Relaxed structures from a DFT study of the reaction Si-H + HF → Si-F + H2 of one molecule with one Si-H bond in hydrogenated amorphous silicon carbide (SiC:H) with 42% H (modelled as Si40C44H60)

They can include metastable forms, forms that only their symmetry keeps from distorting, and reference structures, such as a clean host or a free molecule. Many lattices were held, and may come from another functional. Learned potentials proposed many of the starting structures, and made any amorphous part.

A cell of the film after the reaction, with the volatile product taken out (44 C, 1 F, 59 H and 40 Si atoms), relaxed in r2SCAN+rVV10:
144
Lattice="11.5108 0.0147 0.3365 0.017 11.3964 0.351 0.337 0.3487 11.2962" pbc="T T T"
C 2.875 0.76 0.333
H 0.679 6.441 0.325
H 7.403 1.183 0.434
Si 1.106 1.432 0.492
H 10.189 3.777 0.5
C 4.173 3.702 0.638
H 6.625 8.017 0.579
H 8.927 6.153 0.662
H 3.238 4.258 0.768
C 8.026 0.438 0.979
Si 10.348 8.037 1.018
C 11.143 0.29 1.059
H 5.341 10.134 1.154
Si 9.597 1.438 1.29
H 6.916 5.329 1.478
H 4.608 3.5 1.621
C 9.435 6.53 1.559
H 10.186 5.767 1.819
Si 1.688 8.89 1.752
C 1.034 2.495 2.045
H 1.771 3.31 2.08
C 5.261 10.491 2.188
Si 6.753 0.09 2.334
H 1.922 5.682 2.258
H 4.715 6.665 2.325
Si 3.576 11.415 2.31
H 6.706 8.415 2.425
H 11.559 2.971 2.509
C 7.165 5.155 2.534
C 11.236 8.871 2.489
F 6.217 1.625 2.555
H 7.752 4.226 2.553
H 9.631 1.944 2.693
Si 2.324 7.024 2.758
H 8.292 8.954 2.836
Si 11.027 10.65 2.921
Si 8.291 6.602 2.993
C 2.768 9.846 2.971
H 3.767 2.236 3.144
H 6.231 4.962 3.055
C 4.194 7.174 3.151
C 7.481 8.285 3.188
C 3.338 1.246 3.333
Si 4.433 9.092 3.259
H 9.647 10.821 3.421
Si 1.493 1.445 3.595
H 11.406 4.932 3.867
C 0.643 11.14 4.071
H 3.829 0.853 4.231
C 1.243 7.701 4.238
H 4.118 4.771 4.337
H 1.892 5.046 4.349
Si 10.884 8.06 4.261
C 7.303 10.981 4.409
C 9.387 6.611 4.514
Si 1.815 9.668 4.543
H 8.337 11.29 4.563
H 6.666 0.214 4.716
H 0.621 3.396 4.693
Si 4.522 6.158 4.737
H 8.555 3.678 4.809
Si 6.93 9.171 4.781
H 6.468 4.751 4.978
Si 10.464 5.211 4.992
C 5.082 9.232 4.997
H 9.793 0.398 5.132
C 1.228 2.586 5.108
H 10.016 2.729 5.075
H 2.22 3.043 5.244
Si 1.606 6.181 5.251
C 9.496 3.644 5.374
C 6.279 5.733 5.429
H 4.809 8.266 5.452
C 10.6 9.131 5.828
Si 11.017 11.008 5.816
H 4.538 0.319 5.866
Si 7.985 6.543 5.866
C 3.208 6.577 6.118
C 7.576 8.287 6.332
C 2.532 9.788 6.444
Si 4.412 10.243 6.41
H 5.969 5.473 6.454
C 11.496 5.896 6.457
H 8.275 11.446 6.581
Si 0.601 2.104 6.827
H 3.438 5.84 6.905
Si 11.409 7.757 7.044
Si 9.084 9.118 6.954
C 11.558 0.317 7.114
Si 2.34 8.014 7.061
Si 9.184 3.746 7.206
C 8.442 5.499 7.444
C 8.489 10.867 7.483
H 5.402 7.116 7.577
H 8.144 2.787 7.683
Si 0.277 4.887 7.667
H 1.731 4.579 7.78
H 7.434 5.206 7.793
Si 6.394 8.195 7.79
C 5.509 9.829 7.921
Si 1.548 10.755 7.906
H 3.808 0.393 7.969
H 6.401 1.019 8
C 10.817 3.313 8.063
C 10.02 8.046 8.285
C 2.864 0.291 8.522
H 4.48 3.055 8.472
Si 6.9 11.01 8.481
Si 9.994 11.366 8.47
Si 2.192 2.046 8.626
Si 8.89 6.686 8.831
H 4.873 9.8 8.817
C 2.74 7.76 8.869
H 3.808 7.938 9.046
H 2.579 6.687 9.054
C 3.649 3.093 9.191
H 11.512 5.747 9.19
H 3.356 4.146 9.299
C 7.339 7.618 9.34
Si 10.434 9.399 9.496
C 0.669 10.027 9.459
C 9.951 0.852 9.727
Si 10.697 2.578 9.823
H 6.653 6.898 9.817
C 0.933 2.005 9.974
H 9.367 5.919 10.015
Si 1.714 8.669 10.147
C 7.263 10.621 10.257
H 11.512 6.956 10.54
H 4.819 10.966 10.497
Si 3.374 11.167 10.649
H 5.647 1.911 10.705
Si 7.724 8.863 10.696
H 6.409 10.996 10.822
Si 11.617 11.673 10.823
Si 4.289 2.509 10.895
C 0.529 7.528 10.969
Si 8.816 11.188 11.101
C 9.52 9.366 11.159
H 8.908 3.625 11.274
C 9.948 3.288 11.387
H 5.206 4.707 11.394
C 2.79 9.532 11.359
H 3.723 8.958 11.526

A cell of the film with the gas or its products, at a minimum along the reaction's path (44 C, 1 F, 61 H and 40 Si atoms), relaxed in r2SCAN+rVV10:
146
Lattice="10.943 0.0954 0.0464 0.0958 11.2304 -0.11 0.0471 -0.1086 11.5707" pbc="T T T"
H 4.696 2.105 0.023
Si 9.583 3.114 0.023
H 3.022 1.119 0.066
C 7.853 3.96 0.069
Si 8.353 5.757 0.053
H 7.122 7.904 0.115
H 7.87 10.879 0.087
C 6.839 6.848 0.232
H 5.561 11.034 0.222
Si 3.989 4.357 0.373
H 10.046 9.702 0.394
C 10.821 10.462 0.535
Si 1.567 9.598 0.641
Si 2.991 6.9 0.799
C 1.341 7.75 0.761
H 2.749 3.842 1.028
H 10.583 5.914 1.034
C 4.407 8.08 1.178
H 10.583 11.043 1.435
C 6.966 1.793 1.508
C 9.577 5.893 1.467
H 6.013 1.254 1.609
H 2.878 0.158 1.703
Si 6.894 3.712 1.687
C 5.303 4.831 1.675
Si 5.78 6.761 1.742
H 0.818 7.463 1.673
H 0.331 2.83 1.766
C 10.176 2.954 1.798
H 2.858 5.933 1.925
H 9.439 6.858 1.95
C 2.574 10.447 1.979
H 9.823 2.053 2.314
H 7.569 1.416 2.35
Si 3.765 9.16 2.547
H 4.808 4.526 2.607
Si 9.558 4.491 2.707
H 9.993 8.526 2.708
H 1.967 10.691 2.859
H 7.671 7.602 3.039
F 2.535 8.271 3.241
C 7.791 4.216 3.296
H 4.624 1.033 3.384
H 3.74 6.757 3.372
C 6.71 7.177 3.378
H 4.437 6.945 3.54
H 0.431 8.241 3.738
C 10.288 8.202 3.712
H 9.316 0.164 3.808
H 10.49 4.778 3.837
H 10.084 7.139 3.835
H 7.826 3.311 3.93
C 4.887 9.602 3.915
H 0.135 10.847 3.973
H 2.152 1.441 4.127
H 4.702 5.325 4.07
H 7.476 0.338 4.377
H 5.352 2.68 4.369
Si 7.043 5.616 4.37
Si 5.045 0.153 4.502
C 10.084 11.021 4.479
Si 6.178 8.485 4.675
C 5.273 5.259 4.992
Si 9.56 9.307 4.995
H 2.741 3.673 5.09
C 6.746 0.558 5.163
H 9.276 5.782 5.269
H 6.827 1.624 5.383
H 2.957 6.547 5.359
Si 5.04 3.525 5.54
H 2.408 8.97 5.491
C 7.741 9.122 5.506
Si 3.816 9.445 5.501
Si 2.488 1.386 5.58
H 9.771 2.3 5.597
H 1.013 5.736 5.821
C 8.309 5.934 5.77
C 3.79 0.086 5.905
C 3.172 3.143 5.971
Si 10.112 0.926 6.062
H 0.309 4.145 6.074
Si 4.253 6.413 6.086
H 1.276 10.85 6.093
C 4.999 8.118 6.229
C 1.009 0.676 6.499
Si 7.381 10.73 6.51
C 0.833 4.966 6.579
Si 8.4 7.714 6.627
H 11.028 8.124 6.735
C 10.081 8.671 6.696
C 6.31 3.588 6.9
Si 7.956 4.541 7.08
H 6.561 2.613 7.323
Si 2.43 4.304 7.316
H 0.157 5.372 7.339
C 8.914 0.293 7.439
H 5.273 1.611 7.44
H 10.017 3.07 7.425
Si 4.496 0.387 7.573
C 3.823 5.538 7.683
C 5.953 10.387 7.814
H 1.407 7.109 7.926
Si 5.727 8.482 7.949
C 9.128 3.295 8.023
H 2.785 9.447 7.991
Si 9.901 9.995 8.074
Si 5.136 4.287 8.213
Si 1.346 0.658 8.325
C 7.456 7.762 8.26
H 0.511 1.767 8.819
H 9.54 3.895 8.842
Si 7.718 5.968 8.822
C 3.204 0.877 8.893
Si 8.655 1.627 8.856
C 1.683 7.318 8.964
C 0.493 10.432 8.987
C 2.145 3.686 9.079
Si 3.402 6.57 9.212
Si 1.861 9.168 9.158
Si 3.728 2.706 9.347
H 1.219 3.155 9.269
Si 8.18 9.16 9.411
C 6.266 4.942 9.518
C 4.835 7.778 9.492
Si 6.529 10.907 9.501
H 0.932 6.84 9.599
H 2.099 4.591 9.692
C 7.006 1.492 9.784
H 9.993 5.366 9.763
C 9.181 6.059 9.987
H 9.6 7.069 9.974
Si 6.518 3.281 10.418
Si 5.556 6.32 10.513
Si 3.441 0.055 10.577
C 9.499 1.423 10.612
H 8.624 8.666 10.737
C 2.704 9.635 10.713
Si 10.905 0.243 10.754
C 5.253 10.572 10.818
C 3.759 5.808 10.945
H 1.176 0.976 10.971
C 4.749 2.88 10.95
H 10.615 3.923 10.968
Si 4.433 8.886 10.988
Si 7.843 0.991 11.449
H 0.749 7.363 11.487

A cell of the film after the reaction, with the volatile product taken out (44 C, 1 F, 59 H and 40 Si atoms), relaxed in r2SCAN+rVV10:
144
Lattice="10.943 0.0954 0.0464 0.0958 11.2304 -0.11 0.0471 -0.1086 11.5707" pbc="T T T"
Si 9.587 3.114 0.019
Si 8.362 5.751 0.03
H 0.709 7.333 -0.004
C 7.857 3.958 0.051
H 7.128 7.893 0.091
H 7.878 10.878 0.084
H 3.042 1.074 0.154
C 6.851 6.836 0.205
H 5.577 11.01 0.225
Si 3.996 4.347 0.361
H 10.039 9.682 0.387
C 10.829 10.425 0.542
Si 1.557 9.514 0.675
Si 3.034 6.862 0.816
C 1.362 7.67 0.806
H 2.755 3.823 1.008
H 10.579 5.922 1.049
C 4.45 8.061 1.15
H 10.588 10.997 1.448
C 6.971 1.793 1.502
C 9.565 5.906 1.462
H 6.016 1.258 1.596
Si 6.898 3.711 1.672
C 5.314 4.819 1.658
Si 5.796 6.746 1.714
H 0.885 7.389 1.748
H 0.32 2.853 1.78
C 10.164 2.97 1.801
H 2.953 5.88 1.926
H 9.417 6.875 1.936
H 2.848 11.22 1.895
C 2.492 10.211 2.135
H 7.568 1.415 2.348
H 9.815 2.067 2.318
H 4.829 4.526 2.598
Si 3.856 9.045 2.59
Si 9.538 4.508 2.707
H 10.127 8.531 2.717
H 7.637 7.657 2.997
H 1.846 10.307 3.018
C 7.768 4.237 3.289
H 4.633 1.085 3.381
C 6.69 7.211 3.351
F 3.03 7.845 3.378
C 10.368 8.207 3.734
H 9.319 0.17 3.82
H 10.47 4.796 3.836
H 10.167 7.141 3.839
H 0.509 8.247 3.822
H 7.801 3.339 3.933
C 4.947 9.668 3.903
H 4.603 5.602 3.985
H 0.146 10.876 3.968
H 2.141 1.418 4.119
H 5.311 2.763 4.292
Si 7.005 5.657 4.339
H 7.504 0.417 4.392
Si 5.073 0.211 4.496
C 10.097 11.028 4.483
Si 6.185 8.514 4.67
C 5.179 5.381 4.894
Si 9.584 9.312 4.995
H 2.64 3.698 5.059
C 6.764 0.614 5.175
H 9.235 5.808 5.219
H 6.831 1.677 5.415
Si 4.96 3.631 5.435
H 2.883 6.632 5.413
H 2.422 9.06 5.386
C 7.755 9.14 5.493
Si 3.84 9.505 5.471
Si 2.488 1.407 5.571
H 9.793 2.302 5.604
C 8.279 5.961 5.739
H 0.967 5.767 5.83
C 3.819 0.139 5.906
C 3.124 3.188 5.923
Si 10.129 0.928 6.07
H 0.274 4.172 6.089
Si 4.202 6.48 6.076
H 1.299 10.856 6.098
C 4.988 8.164 6.217
C 1.025 0.68 6.508
Si 7.393 10.749 6.505
C 0.8 4.995 6.589
Si 8.396 7.728 6.616
H 11.029 8.117 6.741
C 10.088 8.671 6.699
C 6.247 3.664 6.801
Si 7.918 4.56 7.037
H 6.482 2.656 7.155
Si 2.409 4.334 7.299
C 8.928 0.292 7.442
H 9.981 3.094 7.417
H 0.131 5.397 7.358
H 5.294 1.63 7.507
Si 4.507 0.404 7.591
C 3.81 5.563 7.666
C 5.963 10.398 7.812
Si 5.722 8.498 7.94
C 9.078 3.299 8.001
H 1.372 7.109 7.967
H 2.8 9.44 8.028
Si 9.909 9.992 8.081
Si 5.12 4.304 8.175
C 7.451 7.769 8.246
Si 1.352 0.655 8.337
H 0.511 1.762 8.831
H 9.465 3.911 8.823
Si 7.714 5.971 8.795
C 3.202 0.871 8.922
Si 8.655 1.624 8.851
C 1.676 7.319 8.997
C 0.501 10.428 8.998
C 2.139 3.694 9.057
H 1.211 3.163 9.244
Si 3.398 6.573 9.211
Si 1.868 9.165 9.189
Si 3.724 2.713 9.329
Si 8.18 9.158 9.406
C 6.267 4.933 9.485
C 4.837 7.777 9.481
Si 6.535 10.906 9.502
H 2.091 4.596 9.677
H 9.995 5.358 9.727
H 0.939 6.848 9.652
C 7.014 1.486 9.784
H 9.604 7.06 9.941
C 9.184 6.051 9.958
Si 6.521 3.279 10.395
Si 5.562 6.31 10.49
Si 3.44 0.046 10.62
C 9.51 1.417 10.614
H 8.624 8.655 10.729
Si 10.914 0.228 10.769
C 2.707 9.616 10.759
C 5.26 10.562 10.819
C 4.753 2.879 10.925
C 3.773 5.798 10.932
H 1.185 0.96 10.991
H 10.62 3.924 10.965
Si 4.448 8.874 10.987
Si 7.851 0.991 11.447
H 4.749 1.988 11.558

A cell of the film with the gas or its products, at a minimum along the reaction's path (44 C, 1 F, 61 H and 40 Si atoms), relaxed in r2SCAN+rVV10:
146
Lattice="10.943 0.0954 0.0464 0.0958 11.2304 -0.11 0.0471 -0.1086 11.5707" pbc="T T T"
Si 9.589 3.081 0.022
C 7.862 3.928 0.041
Si 8.378 5.719 0.021
H 0.732 7.283 -0.023
H 3.097 1.033 0.123
H 7.152 7.864 0.088
H 7.886 10.847 0.082
C 6.871 6.807 0.192
H 5.591 10.978 0.216
Si 4.015 4.338 0.33
H 10.057 9.67 0.43
C 10.858 10.405 0.565
Si 1.579 9.47 0.692
Si 3.06 6.839 0.805
C 1.377 7.625 0.791
H 2.739 3.894 0.939
H 10.59 5.879 1.05
C 4.477 8.026 1.134
H 2.433 1.758 1.167
C 6.969 1.763 1.493
C 9.574 5.873 1.458
H 10.641 10.99 1.469
H 6.007 1.236 1.577
C 5.323 4.79 1.641
Si 6.903 3.68 1.663
Si 5.814 6.713 1.702
H 0.895 7.338 1.728
H 0.281 2.789 1.812
C 10.131 2.932 1.806
H 9.43 6.846 1.927
H 2.988 5.902 1.961
H 2.877 11.097 2.024
F 2.169 1.975 2.053
C 2.491 10.087 2.193
H 7.552 1.377 2.344
H 9.754 2.038 2.319
H 4.826 4.494 2.574
Si 3.875 8.928 2.635
Si 9.534 4.474 2.703
H 10.173 8.493 2.719
H 7.661 7.613 2.986
H 1.811 10.172 3.05
C 7.767 4.206 3.284
C 6.71 7.176 3.341
H 4.643 1.071 3.385
H 3.23 7.78 3.373
C 10.405 8.169 3.738
H 9.344 0.14 3.825
H 10.468 4.76 3.832
H 10.201 7.104 3.842
H 0.545 8.209 3.835
H 7.803 3.305 3.924
C 4.998 9.65 3.892
H 4.623 5.553 3.968
H 0.173 10.858 3.968
H 2.127 1.338 4.151
H 5.332 2.729 4.283
Si 7.015 5.623 4.332
H 7.526 0.395 4.387
Si 5.097 0.189 4.486
C 10.125 10.997 4.484
Si 6.219 8.487 4.656
C 5.192 5.343 4.883
H 2.657 3.638 5.042
Si 9.615 9.28 4.995
C 6.788 0.592 5.172
H 9.247 5.774 5.205
H 2.479 8.997 5.265
H 6.863 1.653 5.418
Si 4.976 3.592 5.426
H 2.912 6.622 5.364
Si 3.885 9.47 5.438
C 7.785 9.108 5.487
Si 2.502 1.356 5.579
H 9.826 2.269 5.61
C 8.294 5.928 5.731
H 0.987 5.736 5.811
C 3.841 0.096 5.903
C 3.141 3.145 5.916
Si 10.154 0.892 6.074
H 0.288 4.144 6.07
Si 4.223 6.45 6.055
H 1.316 10.811 6.114
C 5.013 8.127 6.203
C 1.042 0.634 6.527
Si 7.418 10.719 6.497
C 0.817 4.965 6.571
Si 8.42 7.695 6.61
H 0.112 7.988 6.699
C 10.113 8.638 6.7
C 6.263 3.632 6.793
Si 7.936 4.526 7.028
H 6.494 2.626 7.153
Si 2.425 4.3 7.281
H 0.15 5.369 7.34
C 8.949 0.258 7.442
H 10.003 3.066 7.421
H 5.305 1.599 7.505
Si 4.53 0.365 7.581
C 3.82 5.537 7.646
C 5.988 10.366 7.802
Si 5.745 8.468 7.925
C 9.095 3.265 7.999
H 1.386 7.087 7.963
H 2.804 9.408 8.034
Si 9.927 9.959 8.082
Si 5.134 4.279 8.16
C 7.472 7.736 8.239
Si 1.364 0.616 8.348
Si 8.673 1.591 8.849
H 0.531 1.725 8.848
H 9.472 3.879 8.824
Si 7.733 5.938 8.785
C 3.22 0.836 8.916
C 2.154 3.663 9.041
C 1.691 7.286 8.995
C 0.513 10.392 9.016
H 1.224 3.138 9.229
Si 3.418 6.55 9.193
Si 1.877 9.13 9.199
Si 3.739 2.683 9.313
Si 8.2 9.122 9.402
C 6.28 4.906 9.472
C 4.855 7.756 9.462
Si 6.56 10.873 9.492
H 0.96 6.801 9.646
H 2.112 4.565 9.662
H 10.014 5.322 9.719
C 7.029 1.456 9.778
C 9.203 6.015 9.95
H 9.624 7.024 9.934
Si 6.534 3.252 10.383
Si 5.584 6.291 10.473
Si 3.472 -0.01 10.586
C 9.522 1.382 10.616
H 8.648 8.623 10.726
Si 10.925 0.195 10.783
C 2.727 9.584 10.768
C 5.284 10.528 10.807
C 4.762 2.853 10.911
C 3.797 5.784 10.913
H 1.197 0.935 10.994
H 10.631 3.886 10.973
Si 4.473 8.839 10.985
Si 7.859 0.96 11.444
H 4.773 1.965 11.549

A cell of the film with the gas or its products, at a minimum along the reaction's path (44 C, 1 F, 61 H and 40 Si atoms), relaxed in r2SCAN+rVV10:
146
Lattice="10.943 0.0954 0.0464 0.0958 11.2304 -0.11 0.0471 -0.1086 11.5707" pbc="T T T"
Si 9.591 3.057 0.02
C 7.862 3.905 0.041
Si 8.376 5.697 0.024
H 0.727 7.276 -0.005
H 3.053 1.024 0.146
H 7.15 7.844 0.08
H 7.885 10.826 0.07
C 6.868 6.787 0.191
H 5.59 10.96 0.209
Si 4.041 4.323 0.321
H 10.054 9.634 0.386
C 10.844 10.378 0.538
Si 1.573 9.466 0.677
Si 3.062 6.839 0.801
C 1.378 7.619 0.803
H 2.765 3.795 0.952
H 10.588 5.86 1.062
C 4.476 8.024 1.125
H 10.603 10.952 1.443
C 6.965 1.739 1.483
C 9.57 5.843 1.466
H 6.006 1.209 1.567
C 5.321 4.773 1.642
Si 6.901 3.655 1.66
Si 5.81 6.706 1.699
H 0.906 7.33 1.745
H 0.291 2.747 1.82
C 10.139 2.896 1.809
H 9.42 6.81 1.944
H 2.884 11.134 1.927
H 3.013 5.911 1.958
C 2.497 10.133 2.154
H 7.55 1.353 2.334
H 9.753 2.002 2.316
H 2.331 4.049 2.306
H 4.834 4.481 2.58
Si 3.861 8.946 2.613
Si 9.531 4.443 2.715
H 10.16 8.465 2.711
H 7.654 7.592 2.988
H 1.834 10.246 3.021
F 1.952 4.105 3.18
C 7.756 4.177 3.279
C 6.701 7.155 3.339
H 3.164 7.819 3.336
H 4.646 1.048 3.372
C 10.399 8.149 3.731
H 9.329 0.112 3.811
H 10.213 7.08 3.84
H 0.537 8.206 3.825
H 7.785 3.278 3.922
H 10.425 4.73 3.865
C 4.989 9.631 3.885
H 4.603 5.524 3.971
H 0.159 10.828 3.954
H 2.158 1.366 4.112
H 5.317 2.707 4.289
Si 7.005 5.599 4.329
H 7.522 0.381 4.384
Si 5.093 0.17 4.481
C 10.111 10.973 4.471
Si 6.207 8.467 4.652
C 5.182 5.32 4.882
Si 9.603 9.256 4.986
H 2.664 3.622 5.07
C 6.782 0.575 5.167
H 9.236 5.754 5.203
H 2.468 8.981 5.258
H 6.853 1.635 5.417
Si 4.965 3.571 5.434
H 2.903 6.604 5.357
Si 3.874 9.454 5.431
C 7.774 9.088 5.481
Si 2.503 1.351 5.562
H 9.81 2.247 5.593
C 8.282 5.908 5.727
H 0.998 5.692 5.787
C 3.832 0.08 5.891
C 3.143 3.12 5.938
Si 10.144 0.873 6.057
H 0.295 4.108 6.056
Si 4.211 6.43 6.051
H 1.311 10.795 6.086
C 5.002 8.108 6.198
C 1.038 0.618 6.497
Si 7.409 10.7 6.491
C 0.816 4.934 6.557
Si 8.409 7.675 6.604
H 0.101 7.966 6.689
C 10.102 8.617 6.691
C 6.258 3.614 6.795
Si 7.93 4.509 7.027
H 6.49 2.609 7.157
Si 2.416 4.276 7.286
H 0.139 5.349 7.312
C 8.942 0.24 7.432
H 9.993 3.044 7.399
H 5.299 1.579 7.494
Si 4.517 0.35 7.574
C 3.811 5.518 7.646
C 5.976 10.347 7.795
Si 5.736 8.448 7.92
C 9.093 3.248 7.988
H 1.368 7.056 7.968
H 2.804 9.386 8.02
Si 9.921 9.94 8.071
Si 5.125 4.259 8.16
C 7.463 7.717 8.235
Si 1.362 0.602 8.325
Si 8.669 1.575 8.839
H 0.522 1.712 8.813
H 9.483 3.86 8.809
Si 7.729 5.92 8.786
C 3.212 0.82 8.91
C 1.682 7.27 8.995
C 0.51 10.378 8.993
C 2.144 3.648 9.051
H 1.217 3.117 9.238
Si 3.408 6.531 9.189
Si 1.876 9.116 9.185
Si 3.728 2.663 9.31
Si 8.191 9.108 9.394
C 6.274 4.886 9.473
C 4.847 7.734 9.462
Si 6.546 10.858 9.484
H 2.099 4.55 9.671
H 10.009 5.306 9.717
H 0.955 6.796 9.659
C 7.024 1.439 9.768
H 9.617 7.007 9.937
C 9.198 5.997 9.952
Si 6.533 3.229 10.379
Si 5.58 6.273 10.471
Si 3.449 -0.001 10.61
C 9.518 1.366 10.605
H 8.635 8.607 10.717
Si 10.924 0.178 10.763
C 2.719 9.568 10.755
C 5.272 10.52 10.801
C 4.758 2.829 10.91
C 3.783 5.761 10.917
H 1.193 0.914 10.981
H 10.633 3.869 10.982
Si 4.465 8.834 10.972
Si 7.856 0.939 11.433
H 4.753 1.945 11.552

A cell of the film with the gas or its products, at a minimum along the reaction's path (44 C, 1 F, 61 H and 40 Si atoms), relaxed in r2SCAN+rVV10:
146
Lattice="10.943 0.0954 0.0464 0.0958 11.2304 -0.11 0.0471 -0.1086 11.5707" pbc="T T T"
Si 9.596 3.064 0.035
Si 8.396 5.704 0.033
H 0.763 7.232 0.006
H 1.679 2.682 0.145
C 7.877 3.913 0.065
H 7.172 7.855 0.072
H 7.884 10.833 0.109
C 6.893 6.801 0.206
H 5.587 10.955 0.24
F 3.093 0.984 0.371
Si 4.074 4.312 0.414
H 10.051 9.565 0.429
C 10.83 10.323 0.565
Si 1.573 9.432 0.715
Si 3.084 6.817 0.85
C 1.395 7.586 0.824
H 10.614 5.854 1.038
H 2.922 3.836 1.21
C 4.494 8.018 1.164
C 6.981 1.757 1.524
C 9.604 5.859 1.46
H 10.587 10.907 1.463
H 6.007 1.251 1.593
Si 6.944 3.675 1.696
C 5.395 4.804 1.68
Si 5.854 6.721 1.726
H 0.315 2.759 1.819
C 10.164 2.921 1.821
H 0.908 7.3 1.759
H 9.474 6.838 1.92
H 3.028 5.901 2.021
H 2.765 11.093 2.098
C 2.449 10.055 2.239
H 9.771 2.033 2.331
H 7.548 1.351 2.377
H 4.896 4.512 2.611
Si 9.575 4.474 2.718
H 10.168 8.497 2.73
Si 3.874 8.928 2.658
H 7.691 7.631 3.021
H 1.76 10.042 3.093
C 7.815 4.203 3.311
H 4.636 1.073 3.422
C 6.741 7.184 3.367
H 3.244 7.775 3.4
C 10.388 8.164 3.749
H 10.523 4.766 3.834
H 10.159 7.103 3.848
H 9.357 0.139 3.85
H 0.53 8.176 3.851
C 4.997 9.649 3.918
H 7.86 3.308 3.959
H 4.656 5.561 3.991
H 0.184 10.85 3.999
H 2.136 1.349 4.146
H 5.38 2.74 4.282
H 7.525 0.379 4.413
Si 7.05 5.624 4.351
Si 5.098 0.186 4.517
C 10.135 10.993 4.512
Si 6.225 8.488 4.68
C 5.227 5.345 4.904
H 2.697 3.641 5.019
Si 9.615 9.275 5.013
C 6.79 0.585 5.199
H 9.276 5.768 5.24
H 2.479 8.988 5.296
H 6.874 1.646 5.441
Si 5.011 3.591 5.431
H 2.938 6.602 5.378
C 7.788 9.106 5.513
Si 3.884 9.465 5.464
Si 2.511 1.363 5.591
H 9.813 2.265 5.635
H 1 5.727 5.784
C 8.317 5.918 5.756
C 3.836 0.093 5.934
C 3.171 3.147 5.897
Si 10.155 0.892 6.101
H 0.314 4.132 6.062
Si 4.248 6.445 6.076
H 1.323 10.833 6.146
C 5.019 8.127 6.226
Si 7.418 10.712 6.524
C 1.05 0.657 6.556
C 0.843 4.961 6.551
Si 8.425 7.685 6.629
H 0.115 7.973 6.714
C 10.115 8.621 6.711
C 6.283 3.616 6.811
Si 7.954 4.513 7.052
H 6.51 2.608 7.166
Si 2.454 4.301 7.258
H 0.179 5.365 7.322
C 8.954 0.246 7.465
H 5.298 1.592 7.539
H 10.028 3.062 7.467
Si 4.524 0.357 7.621
C 3.844 5.527 7.663
C 5.985 10.356 7.83
C 9.109 3.253 8.032
H 1.395 7.047 7.992
Si 5.745 8.454 7.953
H 2.822 9.378 8.061
Si 9.93 9.936 8.089
Si 5.152 4.263 8.177
C 7.473 7.725 8.256
Si 1.367 0.602 8.388
Si 7.741 5.929 8.803
Si 8.683 1.573 8.878
H 0.527 1.691 8.92
H 9.47 3.866 8.865
C 3.22 0.824 8.979
C 2.166 3.652 8.998
C 1.699 7.253 9.022
C 0.515 10.352 9.013
H 1.239 3.11 9.151
Si 3.425 6.515 9.229
Si 1.886 9.098 9.218
Si 3.747 2.684 9.341
Si 8.202 9.112 9.416
C 6.296 4.892 9.491
C 4.858 7.726 9.495
Si 6.561 10.862 9.519
H 2.083 4.548 9.624
H 10.031 5.333 9.716
H 0.963 6.779 9.676
C 7.037 1.443 9.805
C 9.213 6.012 9.961
H 9.622 7.026 9.955
Si 6.546 3.243 10.407
Si 5.592 6.263 10.505
Si 3.469 -0.047 10.638
C 9.536 1.357 10.644
H 8.651 8.613 10.738
Si 10.911 0.123 10.791
C 2.728 9.552 10.793
C 5.282 10.508 10.829
C 4.779 2.852 10.938
H 1.206 0.785 10.993
H 10.566 3.911 10.955
C 3.802 5.744 10.962
Si 4.479 8.814 11.012
H 1.348 3.064 11.311
Si 7.865 0.948 11.473
H 4.801 1.957 11.557
